Relaxed point defects in CaBe2As2 (P-3m1)

Each is one defect in a periodic cell, named by the atoms that it adds and removes. Nearby atoms may have rearranged, and its site needn't be the most stable one. Unless it was free, the lattice is the bulk crystal's, which may come from another functional.

Be in place of one As atom (As19Be21Ca10, charge +2, atomic moments summing to 0.5 μB), loosely relaxed in r2SCAN:
50
Lattice="-5.8096 -3.3542 -6.7882 -9.6827 3.3542 0 3.8731 6.7084 -6.7882" pbc="T T T"
As -7.73 4.441 -11.66
As -3.948 4.383 -11.711
Be -3.886 2.156 -11.03
Be -9.678 5.523 -11.021
Be -5.824 5.588 -11.008
Be -3.868 4.401 -9.456
Be 0.08 4.365 -9.471
Be -5.834 1.119 -9.372
Be -11.607 4.453 -9.353
Be -7.678 4.464 -9.358
Be -5.811 7.818 -9.367
Be -9.656 1.207 -9.322
Be -2.006 6.108 -9.281
As -5.826 -1.096 -8.683
As -3.847 2.24 -8.7
As -11.606 2.252 -8.678
As -7.705 2.271 -8.671
As -9.663 5.604 -8.704
As -5.71 5.616 -8.699
As 1.858 5.588 -8.724
Ca -11.59 0.037 -6.761
Ca -3.848 -0.023 -6.787
Ca -9.661 3.342 -6.775
Ca -1.934 3.344 -6.791
Ca -5.778 3.38 -6.765
Ca -7.738 6.685 -6.78
Ca -0.041 6.681 -6.821
Ca 3.807 6.683 -6.818
Ca -7.726 0.052 -6.741
Ca -3.893 6.712 -6.732
As -13.56 1.046 -4.918
As -9.691 1.107 -4.866
As -1.927 1.104 -4.887
As -7.72 4.42 -4.859
As -3.859 4.439 -4.865
As -0.006 4.441 -4.9
As -5.815 7.798 -4.878
As -5.803 0.881 -4.552
Be -5.85 -1.454 -4.404
Be -11.608 2.239 -4.24
Be -7.775 2.194 -4.156
Be -3.804 2.194 -4.168
Be 0.022 2.209 -4.224
Be -5.795 5.563 -4.211
Be -1.904 5.554 -4.203
Be -1.949 1.133 -2.581
Be -7.758 4.534 -2.548
Be -5.808 1.596 -2.442
As -3.819 2.334 -1.855
As -7.811 2.3 -1.845

Be in place of one As atom (As19Be21Ca10, charge -2, atomic moments summing to 0.4 μB), loosely relaxed in r2SCAN:
50
Lattice="-5.8096 -3.3542 -6.7882 -9.6827 3.3542 0 3.8731 6.7084 -6.7882" pbc="T T T"
As -11.608 4.484 -11.698
As -7.736 4.466 -11.675
As -3.846 4.486 -11.632
Be -3.866 2.264 -11.025
Be -9.646 5.606 -11.045
Be -5.774 5.57 -11.018
Be -9.698 1.109 -9.353
Be -5.842 1.09 -9.365
Be -11.659 4.454 -9.361
Be -7.793 4.476 -9.358
Be -0.208 4.529 -9.394
Be -5.845 7.83 -9.351
Be -3.767 4.494 -9.206
As -11.644 2.217 -8.71
As -7.756 2.229 -8.695
As -3.921 2.181 -8.71
As -9.721 5.587 -8.729
As -5.864 5.584 -8.71
Be -1.974 5.586 -8.664
As 1.91 5.593 -8.737
Ca -1.972 3.449 -6.912
Ca -3.822 6.674 -6.904
Ca -0.079 6.673 -6.899
Ca -11.616 -0.033 -6.819
Ca -7.736 -0.012 -6.76
Ca -3.888 -0.021 -6.781
Ca -9.694 3.352 -6.817
Ca -5.793 3.359 -6.794
Ca -7.77 6.738 -6.834
As -13.514 1.11 -4.942
As -9.66 1.122 -4.902
As -5.782 1.123 -4.857
As -1.932 1.143 -4.916
As -7.741 4.493 -4.912
As -3.867 4.495 -4.88
As -0.001 4.48 -4.904
Be -11.594 2.234 -4.262
Be 0.007 2.254 -4.259
Be -5.788 5.613 -4.254
Be -1.919 5.6 -4.25
Be -7.698 2.241 -4.236
Be -3.87 2.264 -4.238
Be -5.691 -1.136 -3.981
Be -1.965 1.111 -2.579
Be -7.79 4.458 -2.576
Be -5.807 0.95 -2.435
As -0.024 2.225 -1.929
As -7.777 2.258 -1.933
As -3.858 2.254 -1.917
Ca -0.019 0.006 -0.004
